Relaxed surfaces of Y2Ni15Cu2 (R-3m)

Miller indices refer to the conventional cell with roughly a = 8.3 Å, c = 12.1 Å. A slab's termination, or an adsorbate's site, needn't be the most stable one. Unless it was free, the lattice is the bulk crystal's, which may come from another functional.

A (10-11) slab (8 Cu, 60 Ni and 8 Y atoms, net moment 30 μB), relaxed in r2SCAN:
76
Lattice="8.2445 0 0 0 9.2782 0 0 0 27.5575" pbc="T T F"
Ni 4.122 5.012 7.722
Y 4.122 2.135 8.709
Ni 2.104 4.371 8.664
Ni 6.14 4.371 8.664
Y 0 6.691 8.726
Ni 2.038 9.062 8.675
Ni 6.207 9.062 8.675
Ni 1.173 2.043 8.943
Ni 7.071 2.043 8.943
Ni 2.938 6.688 8.908
Ni 5.307 6.688 8.908
Ni 4.122 8.696 9.734
Ni 0 4.058 9.755
Cu 0 9.258 10.051
Cu 4.122 4.607 10.157
Ni 2.416 0.99 10.712
Ni 5.829 0.99 10.712
Ni 2.046 3.292 10.719
Ni 6.198 3.292 10.719
Ni 1.709 5.633 10.708
Ni 6.536 5.633 10.708
Ni 2.063 7.941 10.692
Ni 6.182 7.941 10.692
Cu 0 1.973 11.336
Cu 4.122 6.649 11.324
Ni 0 7.213 11.649
Ni 4.122 2.566 11.67
Ni 2.905 4.539 12.523
Ni 5.339 4.539 12.523
Ni 1.215 9.177 12.515
Ni 7.029 9.177 12.515
Ni 2.058 2.2 12.837
Ni 6.187 2.2 12.837
Y 0 4.493 12.804
Ni 2.064 6.851 12.822
Ni 6.18 6.851 12.822
Y 4.122 9.136 12.814
Ni 0 1.454 13.788
Ni 4.122 6.114 13.769
Ni 2.058 0.717 14.736
Ni 6.187 0.717 14.736
Ni 2.065 5.367 14.72
Ni 6.18 5.367 14.72
Y 0 7.71 14.743
Y 4.122 3.075 14.753
Ni 1.217 3.029 15.034
Ni 7.027 3.029 15.034
Ni 2.907 7.669 15.042
Ni 5.337 7.669 15.042
Ni 4.122 0.354 15.909
Ni 0 5.001 15.887
Cu 0 0.918 16.234
Cu 4.122 5.595 16.221
Ni 2.414 1.935 16.849
Ni 5.831 1.935 16.849
Ni 2.076 4.275 16.838
Ni 6.168 4.275 16.838
Ni 1.706 6.577 16.845
Ni 6.538 6.577 16.845
Ni 2.059 8.905 16.865
Ni 6.185 8.905 16.865
Cu 0 2.96 17.401
Cu 4.122 7.588 17.506
Ni 4.122 3.509 17.803
Ni 0 8.15 17.824
Ni 1.185 0.88 18.649
Ni 7.06 0.88 18.649
Ni 2.949 5.525 18.614
Ni 5.295 5.525 18.614
Y 4.122 0.877 18.831
Y 0 5.433 18.848
Ni 2.018 3.196 18.894
Ni 6.226 3.196 18.894
Ni 2.084 7.783 18.883
Ni 6.16 7.783 18.883
Ni 0 2.555 19.836

A (10-11) slab (4 Cu, 30 Ni and 4 Y atoms, net moment 15 μB), relaxed in r2SCAN with the first 13 atoms held:
38
Lattice="6.206 0 0 -0.7297 6.1629 0 0 0 26.6081" pbc="T T F"
Cu 4.719 1.321 11.32
Ni 0.822 4.784 11.658
Ni 0.882 0.839 12.518
Ni 4.747 5.188 12.518
Ni -0.277 2.999 12.829
Y 2.851 2.981 12.814
Ni 2.465 6.086 12.829
Ni 5.111 0.973 13.779
Ni 0.822 2.022 14.728
Y 0.437 5.127 14.744
Ni 3.565 5.109 14.728
Ni 3.135 1.106 15.039
Ni 4.747 2.92 15.039
Ni 5.928 0.247 7.725
Ni 1.537 1.337 8.659
Y 1.164 4.48 8.676
Ni 4.329 4.479 8.659
Ni 3.889 0.483 8.912
Ni 5.454 2.245 8.912
Ni 3.171 2.697 9.747
Cu -0.694 6.131 10.145
Ni 2.384 0.65 10.712
Ni 0.873 2.466 10.699
Ni 5.111 3.719 10.712
Ni 3.13 5.006 10.699
Ni 2.474 3.316 15.899
Cu 5.501 0.626 16.228
Ni 0.15 3.082 16.836
Ni 2.434 5.652 16.836
Ni 1.64 1.286 16.858
Ni 4.392 4.383 16.858
Cu 4.007 1.954 17.494
Ni 0.108 5.418 17.823
Ni 0.117 1.476 18.626
Ni 4.024 5.874 18.626
Y 2.107 3.643 18.801
Ni 2.494 0.574 18.881
Ni 5.2 3.619 18.881

A (11-20) slab (6 Cu, 45 Ni and 6 Y atoms, net moment 22.3 μB), relaxed in r2SCAN with the first 19 atoms held:
57
Lattice="6.206 0 0 1.4594 9.1627 0 0 0 26.4533" pbc="T T F"
Ni 2.342 3.233 11.772
Ni 5.324 5.93 11.772
Ni 0 0 12.254
Ni 2.281 0.875 12.624
Ni 0.365 2.291 12.62
Ni 4.655 3.706 12.616
Ni 3.011 5.457 12.616
Ni 1.095 6.872 12.62
Ni 5.384 8.287 12.624
Ni 0.73 4.581 12.986
Ni 4.594 1.349 13.468
Ni 3.071 7.814 13.468
Ni 3.103 0 14.681
Cu 0.757 0.905 14.681
Y 2.626 3.139 14.681
Ni 5.754 3.162 14.681
Ni 1.912 6.001 14.681
Y 5.04 6.024 14.681
Cu 6.908 8.258 14.681
Ni 4.37 1.49 7.976
Ni 3.296 7.673 7.976
Ni 2.229 0.788 8.542
Ni 6.518 2.283 8.524
Ni 4.695 3.759 8.53
Ni 0.73 4.581 8.458
Ni 2.97 5.403 8.53
Ni 1.147 6.88 8.524
Ni 5.436 8.375 8.542
Ni 0 0 8.787
Ni 2.436 3.113 9.164
Ni 5.23 6.049 9.164
Ni 1.178 1.43 10.542
Ni 3.833 4.581 10.529
Ni 6.488 7.732 10.542
Y 4.325 1.437 10.634
Cu 6.174 3.676 10.615
Cu 1.491 5.487 10.615
Y 3.34 7.726 10.634
Ni 4.599 1.347 15.887
Ni 3.066 7.815 15.887
Ni 0.73 4.581 16.324
Ni 0.393 2.294 16.718
Ni 7.272 6.869 16.718
Ni 2.282 0.874 16.763
Ni 4.641 3.705 16.754
Ni 3.024 5.457 16.754
Ni 5.383 8.289 16.763
Ni 0 0 17.127
Ni 2.335 3.27 17.693
Ni 5.331 5.893 17.693
Y 4.304 1.467 18.643
Y 3.361 7.696 18.643
Ni 1.146 1.444 18.749
Cu 6.172 3.678 18.66
Cu 1.494 5.484 18.66
Ni 6.519 7.718 18.749
Ni 3.833 4.581 18.879

A (0001) slab (6 Cu, 45 Ni and 6 Y atoms, net moment 23.3 μB), relaxed in r2SCAN with the first 19 atoms held:
57
Lattice="8.2445 0 0 -4.1222 7.1399 0 0 0 26.1765" pbc="T T F"
Cu 0 4.76 11.632
Ni 2.065 1.192 12.299
Ni 6.18 1.192 12.299
Ni 4.122 4.756 12.299
Ni 4.122 0 12.444
Ni -2.061 3.57 12.444
Ni 2.061 3.57 12.444
Ni 0 2.384 12.588
Ni -2.058 5.948 12.588
Ni 2.058 5.948 12.588
Cu 4.122 2.38 13.255
Y 0 0 14.325
Ni 2.909 0.278 14.435
Ni 5.336 0.278 14.435
Ni 1.695 2.38 14.435
Ni 6.549 2.38 14.435
Ni 2.909 4.482 14.435
Ni 5.336 4.482 14.435
Y 0 4.76 14.544
Cu 0 0 7.815
Ni 0 2.363 8.425
Ni -2.076 5.959 8.425
Ni 2.076 5.959 8.425
Ni 4.122 0.073 8.48
Ni 2.124 3.534 8.48
Ni 6.12 3.534 8.48
Ni 2.002 1.156 8.733
Ni 6.243 1.156 8.733
Ni 4.122 4.828 8.733
Cu 0 4.76 9.147
Y 4.122 2.38 10.359
Ni -1.188 2.667 10.461
Ni 1.188 2.667 10.461
Ni -2.407 4.778 10.461
Ni 2.407 4.778 10.461
Ni -1.219 6.835 10.461
Ni 1.219 6.835 10.461
Y 0 0 10.593
Cu 4.122 2.38 15.602
Ni 0 2.378 16.253
Ni -2.063 5.951 16.253
Ni 2.063 5.951 16.253
Ni 2.05 1.183 16.426
Ni 6.195 1.183 16.426
Ni 4.122 4.773 16.426
Ni 4.122 0.009 16.588
Ni 2.069 3.566 16.588
Ni 6.176 3.566 16.588
Cu 0 0 17.567
Y 0 4.76 18.223
Ni -1.18 2.1 18.359
Ni 1.18 2.1 18.359
Y 4.122 2.38 18.421
Ni -2.893 5.068 18.359
Ni 2.893 5.068 18.359
Ni -1.713 7.112 18.359
Ni 1.713 7.112 18.359

A (01-12) slab (6 Cu, 45 Ni and 6 Y atoms, net moment 22.7 μB), relaxed in r2SCAN:
57
Lattice="6.206 0 0 0 8.2445 0 0 0 29.0441" pbc="T T F"
Ni 5.832 1.993 7.705
Y 3.522 0.035 8.598
Ni 3.893 2.917 8.686
Ni 3.872 5.325 8.703
Ni 0.396 8.239 8.681
Cu 0.049 4.13 8.981
Ni 1.529 2.045 9.123
Ni 1.544 6.226 9.142
Ni 5.484 6.486 9.837
Ni 5.472 1.72 9.932
Ni 2.348 4.121 9.932
Ni 3.181 2.065 10.835
Cu 4.757 4.12 10.837
Ni 3.192 6.186 10.813
Ni 4.303 0.002 11.34
Ni 0.89 2.912 11.334
Ni 0.871 5.326 11.309
Y 1.153 8.24 11.411
Ni 5.111 2.064 12.231
Ni 5.11 6.19 12.205
Y 2.865 4.13 13.083
Ni 5.924 4.128 13.107
Ni 3.137 1.214 13.17
Ni 3.137 7.036 13.164
Cu 5.499 0.001 13.618
Ni 0.818 6.191 13.649
Ni 0.819 2.064 13.659
Ni 1.644 0.002 14.522
Ni 4.747 2.422 14.522
Ni 4.747 5.841 14.522
Cu 3.994 0.001 15.426
Ni 2.468 2.064 15.385
Ni 2.469 6.191 15.395
Ni 0.151 1.214 15.874
Ni 3.569 4.128 15.937
Ni 0.15 7.036 15.88
Y 0.422 4.13 15.961
Ni 4.382 2.064 16.813
Ni 4.383 6.19 16.839
Y 2.135 8.24 17.633
Ni 5.19 0.002 17.704
Ni 2.397 2.912 17.71
Ni 2.416 5.326 17.735
Ni 0.106 2.065 18.209
Cu 4.736 4.12 18.207
Ni 0.095 6.186 18.231
Ni 4.021 1.72 19.112
Ni 0.939 4.121 19.112
Ni 4.009 6.486 19.207
Ni 1.759 2.045 19.922
Ni 1.743 6.226 19.902
Cu 3.238 4.13 20.064
Ni 5.621 5.325 20.341
Y 5.971 0.035 20.446
Ni 5.6 2.917 20.358
Ni 2.892 8.239 20.363
Ni 3.661 1.993 21.339

A (11-23) slab (8 Cu, 60 Ni and 8 Y atoms, net moment 30.7 μB), relaxed in r2SCAN with the first 27 atoms held:
76
Lattice="6.206 0 0 -0.7297 13.1881 0 0 0 27.2642" pbc="T T F"
Ni 1.551 3.224 12.094
Y 1.166 9.824 12.121
Ni 4.294 9.816 12.099
Ni 2.373 5.457 12.2
Ni 5.111 12.051 12.2
Ni 0.452 1.098 12.301
Y 3.58 1.09 12.279
Ni 3.195 7.691 12.306
Ni 5.476 3.181 13.043
Cu 4.719 5.771 13.049
Ni 0.882 7.063 13.043
Ni 3.135 11.583 13.378
Ni 0.822 12.539 13.529
Ni 5.111 8.186 13.632
Ni 3.195 3.832 13.736
Ni 0.882 4.788 13.886
Ni 5.476 0.002 14.221
Ni 3.135 9.308 14.221
Cu 5.504 10.6 14.216
Y 1.166 2.093 14.985
Ni 4.294 2.085 14.963
Ni 0.822 8.681 14.958
Ni 5.111 4.32 15.064
Y 2.851 6.547 15.143
Ni 1.644 10.914 15.064
Ni -0.277 6.555 15.165
Ni 2.465 13.148 15.17
Ni 4.639 0.72 7.827
Ni 2.222 1.665 7.951
Ni -0.005 2.245 8.513
Cu 0.044 12.87 8.522
Ni 3.912 11.667 8.617
Y 1.908 4.406 9.331
Ni 5.086 4.372 9.281
Ni -0.321 6.6 9.321
Ni 1.556 10.94 9.313
Ni 3.088 0.009 9.355
Ni 3.905 2.291 9.471
Y 3.532 8.801 9.51
Ni 0.421 8.877 9.558
Ni 5.493 10.902 10.088
Cu 5.47 0.324 10.212
Ni 1.601 1.627 10.203
Ni 3.9 6.129 10.515
Ni 1.547 7.096 10.662
Ni 5.835 2.738 10.768
Ni 3.202 11.557 10.88
Ni 0.87 12.526 11.041
Ni 5.473 7.711 11.335
Ni 3.861 3.87 11.358
Cu 0.037 5.154 11.359
Ni 4.748 8.658 15.936
Cu 3.98 11.22 15.906
Ni 0.157 12.504 15.909
Ni 3.132 3.845 16.208
Ni 0.83 4.813 16.38
Ni 5.121 0.454 16.495
Ni 2.466 9.278 16.61
Ni 0.118 10.24 16.751
Ni 3.153 1.569 17.068
Cu 5.471 2.877 17.067
Ni 4.739 5.474 17.1
Ni 0.846 0.904 17.794
Ni 3.622 7.526 17.77
Y 0.48 7.552 17.805
Ni 1.653 3.188 17.916
Ni 4.33 9.803 17.947
Y 2.109 11.972 17.935
Ni 2.477 5.427 17.993
Ni 5.141 12.012 17.983
Ni 0.112 4.748 18.679
Ni 4.756 0.959 18.75
Cu 3.972 3.519 18.806
Ni 2.52 1.527 19.318
Ni 4.392 5.934 19.305
Ni 0.116 2.475 19.447

A (12-32) slab (10 Cu, 75 Ni and 10 Y atoms, net moment 38.5 μB), relaxed in r2SCAN with the first 34 atoms held:
95
Lattice="9.2782 0 0 0.9762 10.2729 0 0 0 27.4185" pbc="T T F"
Ni 9.031 4.046 11.637
Ni 4.392 4.052 11.633
Cu 4.603 6.604 11.617
Ni 8.2 0.102 11.815
Ni 0.488 1.828 12.103
Ni 2.054 3.554 12.391
Cu 6.628 7.326 12.589
Ni 2.199 9.883 12.569
Ni 6.839 9.878 12.573
Ni 4.537 9.015 12.827
Y 6.742 2.404 12.877
Ni 2.564 7.528 12.861
Ni 0.976 5.604 13.114
Ni 3.296 5.31 13.333
Ni 7.935 5.31 13.333
Ni 5.615 5.017 13.551
Ni 2.054 1.606 13.838
Ni 4.028 3.093 13.805
Y 9.128 8.217 13.788
Ni 4.392 0.738 14.097
Ni 9.031 0.743 14.092
Cu 9.242 3.295 14.077
Ni 4.537 7.067 14.275
Ni 6.103 8.793 14.562
Ni 6.693 0.246 14.85
Cu 1.989 4.017 15.048
Ni 2.199 6.569 15.032
Ni 6.839 6.575 15.028
Ni 7.203 4.22 15.32
Ni 9.176 5.706 15.286
Y 3.079 9.369 15.337
Ni 5.615 2.296 15.574
Ni 3.296 2.002 15.792
Ni 7.935 2.002 15.792
Ni 5.844 6.069 7.736
Cu 5.416 3.592 7.816
Ni 3.556 5.409 7.927
Ni 1.325 6.234 7.856
Ni 1.625 3.902 8.068
Y 6.725 9.011 8.142
Ni 9.356 1.947 8.292
Ni 6.99 1.698 8.352
Ni 2.367 1.606 8.501
Ni 4.686 1.33 8.727
Ni 2.05 8.317 8.849
Y 8.162 4.562 8.862
Ni 4.108 9.761 8.983
Ni 4.401 7.394 9.082
Ni 9.08 7.4 9.171
Cu 9.232 9.944 9.169
Ni 3.546 3.394 9.395
Ni 5.089 5.156 9.669
Ni 6.727 6.851 9.893
Cu 1.014 0.339 10.138
Ni 1.244 2.9 10.142
Ni 5.889 2.923 10.124
Ni 8.203 2.036 10.33
Ni 6.252 0.563 10.38
Y 2.11 5.745 10.431
Ni 5.624 8.888 10.672
Ni 3.292 8.596 10.838
Ni 7.939 8.619 10.855
Ni 0.983 8.353 11.064
Ni 8.667 6.399 11.323
Y 3.521 1.242 11.357
Ni 6.694 4.917 11.374
Ni 0.965 1.711 15.998
Y 4.505 4.911 16.22
Ni 7.683 8.586 16.323
Ni 9.628 10.059 16.291
Cu 4.626 0.008 16.487
Ni 5.363 7.724 16.542
Ni 10.004 7.699 16.551
Ni 9.141 3.767 16.775
Ni 1.508 5.461 17.006
Ni 3.066 7.188 17.271
Cu 6.662 0.663 17.536
Ni 2.142 3.226 17.528
Ni 6.805 3.233 17.461
Ni 2.539 0.871 17.747
Y 7.75 6.105 17.776
Ni 4.442 2.507 17.854
Ni 1.933 9.284 17.936
Ni 4.221 8.977 18.211
Ni 8.907 8.902 18.319
Ni 6.545 8.702 18.391
Y 9.163 1.577 18.604
Ni 5 6.711 18.616
Ni 3.145 5.104 18.681
Ni 4.608 0.493 18.932
Cu 1.235 7.003 18.853
Ni 5.467 4.42 18.97
Ni 0.715 4.514 18.958
Ni 6.213 2.181 19.432
Ni 7.814 3.897 19.454

A (02-21) slab (6 Cu, 45 Ni and 6 Y atoms, net moment 23.4 μB), relaxed in r2SCAN with the first 23 atoms held:
57
Lattice="8.2445 0 0 -4.1222 8.3122 0 0 0 24.9227" pbc="T T F"
Y 4.122 4.392 10.432
Ni 2.058 2.386 11.076
Ni 6.187 2.386 11.076
Ni 0 6.544 11.071
Cu 4.122 7.182 11.266
Ni 2.427 0 11.603
Ni 5.818 0 11.603
Cu 0 1.13 11.941
Ni 4.122 1.769 12.136
Ni -2.065 5.926 12.13
Ni 2.065 5.926 12.13
Y 0 3.921 12.775
Ni 2.909 3.736 13.01
Ni 5.336 3.736 13.01
Ni 2.061 1.567 13.314
Ni 6.183 1.567 13.314
Ni 4.122 5.723 13.314
Ni -2.909 7.71 13.617
Ni 2.909 7.71 13.617
Y 0 7.525 13.852
Ni 0 1.365 14.491
Ni -2.065 5.52 14.497
Ni 2.065 5.52 14.497
Ni -1.996 7.577 7.776
Ni 1.996 7.577 7.776
Ni 4.122 3.658 7.86
Cu 0 4.014 8.055
Ni -2.314 5.189 8.13
Ni 2.314 5.189 8.13
Cu 0 6.324 8.543
Ni 4.122 6.904 8.64
Ni 2.089 2.86 8.754
Ni 6.156 2.86 8.754
Y 4.122 0.842 9.374
Ni 1.208 0.622 9.53
Ni 7.037 0.622 9.53
Ni 0 2.571 9.927
Ni -2.081 6.748 9.885
Ni 2.081 6.748 9.885
Ni -1.222 4.586 10.215
Ni 1.222 4.586 10.215
Cu 4.122 2.009 14.641
Ni 1.7 3.162 15.021
Ni 6.545 3.162 15.021
Cu 4.122 4.266 15.355
Ni 2.047 0.743 15.61
Ni 6.197 0.743 15.61
Ni 0 4.905 15.635
Y 4.122 7.032 16.066
Ni -1.236 6.873 16.294
Ni 1.236 6.873 16.294
Ni 4.122 0.509 16.654
Ni -2.121 4.732 16.728
Ni 2.121 4.732 16.728
Ni 2.961 2.558 16.87
Ni 5.283 2.558 16.87
Y 0 2.486 17.049

A (10-10) slab (10 Cu, 75 Ni and 10 Y atoms, net moment 38.3 μB), relaxed in r2SCAN:
95
Lattice="8.2445 0 0 0 11.9463 0 0 0 27.1999" pbc="T T F"
Ni 6.07 10.017 7.743
Ni 2.121 5.792 7.79
Ni 6.117 5.776 7.791
Ni 7.02 11.873 8.721
Ni 8.239 6.193 8.803
Ni 1.734 8.01 8.803
Ni 6.516 7.99 8.81
Ni 1.199 11.859 8.812
Ni 0.009 1.917 8.893
Cu 4.122 6.764 8.894
Ni 8.24 9.763 8.855
Y 4.121 0.028 8.998
Y 4.121 3.908 8.987
Cu 4.142 9.105 8.987
Ni 1.172 4.006 9.103
Ni 7.07 3.994 9.104
Ni 6.187 1.864 9.946
Ni 2.073 1.878 9.954
Ni 2.036 6.011 10.035
Ni 6.202 5.998 10.039
Ni 2.079 10.057 10
Ni 6.186 10.061 10.06
Ni 5.344 7.947 10.991
Ni 2.915 7.968 10.952
Ni 4.13 2.12 11.159
Cu 0.004 2.82 11.214
Ni 2.398 3.997 11.2
Ni 5.848 3.981 11.2
Cu 0 5.177 11.227
Ni 4.122 5.809 11.243
Y 0.01 8.076 11.215
Ni 4.126 9.945 11.281
Y 0.002 11.837 11.27
Ni 2.904 11.941 11.485
Ni 5.347 11.938 11.492
Ni 2.067 1.994 12.378
Ni 6.19 1.987 12.372
Ni 2.055 6.13 12.412
Ni 6.191 6.119 12.417
Ni 2.063 9.82 12.424
Ni 6.191 9.814 12.442
Ni 1.216 3.978 13.319
Ni 7.033 3.977 13.317
Ni 1.708 0 13.6
Ni 6.549 0 13.6
Cu 4.127 1.177 13.553
Ni 0.007 1.846 13.574
Y 4.122 4.086 13.574
Ni 0.002 5.973 13.6
Y 4.122 7.86 13.626
Ni 0.007 10.1 13.625
Cu 4.127 10.769 13.646
Ni 1.216 7.968 13.88
Ni 7.033 7.969 13.883
Ni 2.063 2.126 14.776
Ni 6.191 2.132 14.758
Ni 2.055 5.816 14.788
Ni 6.191 5.827 14.783
Ni 2.067 9.952 14.822
Ni 6.19 9.959 14.828
Ni 2.904 0.005 15.715
Ni 5.347 0.008 15.708
Y 0.002 0.11 15.93
Ni 4.126 2.001 15.919
Y 0.01 3.87 15.985
Ni 4.122 6.137 15.956
Cu 0 6.769 15.973
Ni 2.398 7.949 15.999
Ni 5.848 7.965 16
Cu 0.004 9.126 15.986
Ni 4.13 9.826 16.041
Ni 2.915 3.978 16.248
Ni 5.344 3.999 16.209
Ni 6.186 1.885 17.14
Ni 2.079 1.889 17.2
Ni 2.036 5.935 17.165
Ni 6.202 5.948 17.161
Ni 2.073 10.068 17.246
Ni 6.187 10.082 17.254
Ni 1.172 7.941 18.097
Ni 7.07 7.952 18.096
Cu 4.142 2.841 18.213
Y 4.121 8.039 18.213
Y 4.121 11.918 18.202
Ni 8.24 2.184 18.345
Cu 4.122 5.183 18.305
Ni 0.009 10.029 18.307
Ni 1.199 0.087 18.388
Ni 1.734 3.937 18.397
Ni 6.516 3.956 18.39
Ni 8.239 5.754 18.397
Ni 7.02 0.073 18.479
Ni 2.121 6.155 19.41
Ni 6.117 6.17 19.408
Ni 6.07 1.93 19.457

A (01-15) slab (10 Cu, 75 Ni and 10 Y atoms, net moment 39.7 μB), relaxed in r2SCAN with the first 38 atoms held:
95
Lattice="8.2445 0 0 4.1222 12.5485 0 0 0 26.1771" pbc="T T F"
Ni 2.061 5.281 11.063
Ni 6.183 5.281 11.063
Ni 5.818 11.555 11.063
Ni 10.671 11.555 11.063
Ni 8.244 4.202 11.576
Ni 2.065 2.98 11.681
Ni 6.18 2.98 11.681
Y 4.122 9.263 11.714
Ni 7.031 9.562 11.73
Ni 9.458 9.562 11.73
Ni 4.122 1.895 12.196
Cu 4.122 4.41 12.21
Cu 8.244 11.93 12.182
Ni 2.065 0.811 12.711
Ni 6.18 0.811 12.711
Ni 2.909 6.777 12.662
Ni 5.336 6.777 12.662
Y 8.244 7.076 12.678
Ni 4.122 12.137 12.816
Ni 1.695 4.784 13.329
Ni 6.549 4.784 13.329
Ni 6.183 11.059 13.329
Ni 10.306 11.059 13.329
Ni 8.244 9.98 13.842
Ni 6.18 8.758 13.947
Ni 10.309 8.758 13.947
Y 8.244 2.492 13.98
Ni 2.909 2.791 13.996
Ni 5.336 2.791 13.996
Cu 4.122 5.159 14.447
Ni 4.122 7.673 14.462
Cu 4.122 10.188 14.476
Ni 1.213 0.006 14.927
Ni 7.031 0.006 14.927
Y 4.122 0.305 14.943
Ni 6.18 6.588 14.976
Ni 10.309 6.588 14.976
Ni 8.244 5.366 15.081
Ni 8.244 2.86 7.7
Cu 8.244 0.409 7.808
Cu 8.244 5.379 7.757
Ni 7.052 7.729 8.229
Ni 9.437 7.729 8.229
Y 4.122 8.18 8.318
Ni 4.122 0.768 8.436
Ni 1.968 1.824 8.386
Ni 6.277 1.824 8.386
Ni 2.356 5.856 8.82
Ni 5.889 5.856 8.82
Ni 6.157 12.051 8.772
Ni 10.332 12.051 8.772
Ni 7.033 3.848 9.417
Ni 9.456 3.848 9.417
Ni 6.171 9.76 9.444
Ni 10.318 9.76 9.444
Ni 4.122 10.972 9.353
Y 4.122 3.523 9.471
Cu 8.244 11.182 9.835
Cu 8.244 6.159 9.946
Ni 8.244 8.694 9.939
Ni 2.899 0.971 10.423
Ni 5.346 0.971 10.423
Y 8.244 1.311 10.449
Ni 4.122 6.35 10.506
Ni 6.176 7.595 10.458
Ni 10.313 7.595 10.458
Ni 2.049 4.289 15.609
Ni 6.196 4.289 15.609
Ni 6.524 10.568 15.606
Ni 9.965 10.568 15.606
Ni 4.122 3.207 16.123
Ni 2.059 1.977 16.19
Ni 6.186 1.977 16.19
Y 8.244 8.305 16.235
Ni 2.9 8.603 16.227
Ni 5.344 8.603 16.227
Ni 8.244 0.897 16.699
Cu 4.122 10.944 16.829
Cu 8.244 3.512 16.999
Ni 7.073 5.752 17.209
Ni 9.415 5.752 17.209
Y 4.122 6.046 17.154
Ni 8.244 11.155 17.227
Ni 6.196 12.352 17.217
Ni 10.293 12.352 17.217
Ni 2.411 3.71 17.823
Ni 5.833 3.71 17.823
Ni 6.239 10.03 17.877
Ni 10.25 10.03 17.877
Ni 6.216 7.68 18.178
Ni 10.273 7.68 18.178
Ni 4.122 8.833 18.225
Y 4.122 1.36 18.329
Ni 1.235 1.791 18.407
Ni 7.009 1.791 18.407

A (10-14) slab (8 Cu, 60 Ni and 8 Y atoms, net moment 31.9 μB), relaxed in r2SCAN with the first 28 atoms held:
76
Lattice="8.2445 0 0 0 10.3192 0 0 0 25.8371" pbc="T T F"
Ni 2.061 5.598 10.972
Ni 6.183 5.598 10.972
Ni 0 4.449 11.297
Cu 0 7.009 11.261
Y 4.122 9.618 11.33
Ni 1.213 9.403 11.538
Ni 7.031 9.403 11.538
Ni 2.065 3.46 12.022
Ni 6.18 3.46 12.022
Ni 4.122 2.305 12.349
Ni 2.427 7.465 12.349
Ni 5.818 7.465 12.349
Ni 2.065 1.15 12.677
Ni 6.18 1.15 12.677
Ni 1.213 5.526 13.16
Ni 7.031 5.526 13.16
Ni 0 0.161 13.402
Y 4.122 5.311 13.369
Cu 0 7.92 13.438
Ni 2.061 9.331 13.727
Ni 6.183 9.331 13.727
Cu 4.122 0.422 14.016
Y 0 3.031 14.085
Ni 4.122 8.181 14.052
Ni 2.909 2.817 14.294
Ni 5.336 2.817 14.294
Ni 2.058 7.193 14.778
Ni 6.187 7.193 14.778
Ni 1.191 8.409 7.733
Ni 7.054 8.409 7.733
Cu 0 0.367 7.927
Y 4.122 8.269 8.05
Ni 2.015 1.804 8.231
Ni 6.23 1.804 8.231
Ni 0 2.93 8.184
Cu 4.122 3.236 8.485
Y 0 5.91 8.646
Ni 4.122 0.764 8.688
Ni 2.97 5.67 8.814
Ni 5.274 5.67 8.814
Ni 2.073 10.042 9.273
Ni 6.172 10.042 9.273
Ni 1.768 3.752 9.532
Ni 6.476 3.752 9.532
Ni 0 8.878 9.607
Ni 2.074 7.733 9.907
Ni 6.171 7.733 9.907
Ni 2.883 1.804 10.41
Ni 5.361 1.804 10.41
Y 0 1.581 10.615
Cu 4.122 4.174 10.653
Ni 4.122 6.759 10.655
Ni 1.714 0.904 15.076
Ni 6.53 0.904 15.076
Ni 0 6.035 15.125
Ni 2.049 4.864 15.427
Ni 6.196 4.864 15.427
Ni 2.938 9.284 15.877
Ni 5.307 9.284 15.877
Ni 4.122 3.858 16.12
Y 0 9.041 16.064
Cu 4.122 1.364 16.307
Ni 2.005 2.745 16.537
Ni 6.239 2.745 16.537
Ni 0 1.595 16.661
Y 4.122 6.797 16.739
Cu 0 4.218 16.921
Ni 1.203 6.459 17.093
Ni 7.042 6.459 17.093
Ni 2.008 0.487 17.389
Ni 6.236 0.487 17.389
Ni 2.57 4.669 17.71
Ni 5.674 4.669 17.71
Ni 2.086 8.46 17.882
Ni 6.159 8.46 17.882
Ni 4.122 9.67 17.87
